Relaxed structures: LaYO3/Ba0.5Sr0.5ZrO3 on Ba0.5Sr0.5ZrO3(001)

Each layer is strained to the substrate's lattice, and an alloy is one ordered cell. In a superlattice, the layers' middles were held while the interfaces relaxed.

Bulk LaYO3, strained in its (001) plane, started from a⁻a⁻c⁻ tilts (LaYO3), relaxed in r2SCAN:
{"group": "C2/c", "cell": {"a": 10.585, "b": 5.88, "c": 5.88, "beta": 123.73}, "sites": [["La", "4e", 0, 0.221, 0.75], ["O", "4e", 0, 0.385, 0.25], ["O", "8f", 0.1679, 0.0001, 0.1678], ["Y", "4d", 0.25, 0.25, 0.5]]}

Bulk Ba0.5Sr0.5ZrO3, strained in its (001) plane, started from a⁻a⁻c⁻ tilts (Ba0.5Sr0.5ZrO3), relaxed in r2SCAN:
{"group": "P2/c", "cell": {"a": 5.88, "b": 5.88, "c": 8.305, "beta": 90.0}, "sites": [["Ba", "2e", 0, 0.4964, 0.75], ["O", "2e", 0, 0.051, 0.25], ["O", "2f", 0.5, 0.4353, 0.25], ["O", "4g", 0.2535, 0.2468, 0.5309], ["O", "4g", 0.2536, 0.2467, 0.9691], ["Sr", "2f", 0.5, 0.0048, 0.75], ["Zr", "2a", 0, 0, 0], ["Zr", "2b", 0.5, 0.5, 0]]}
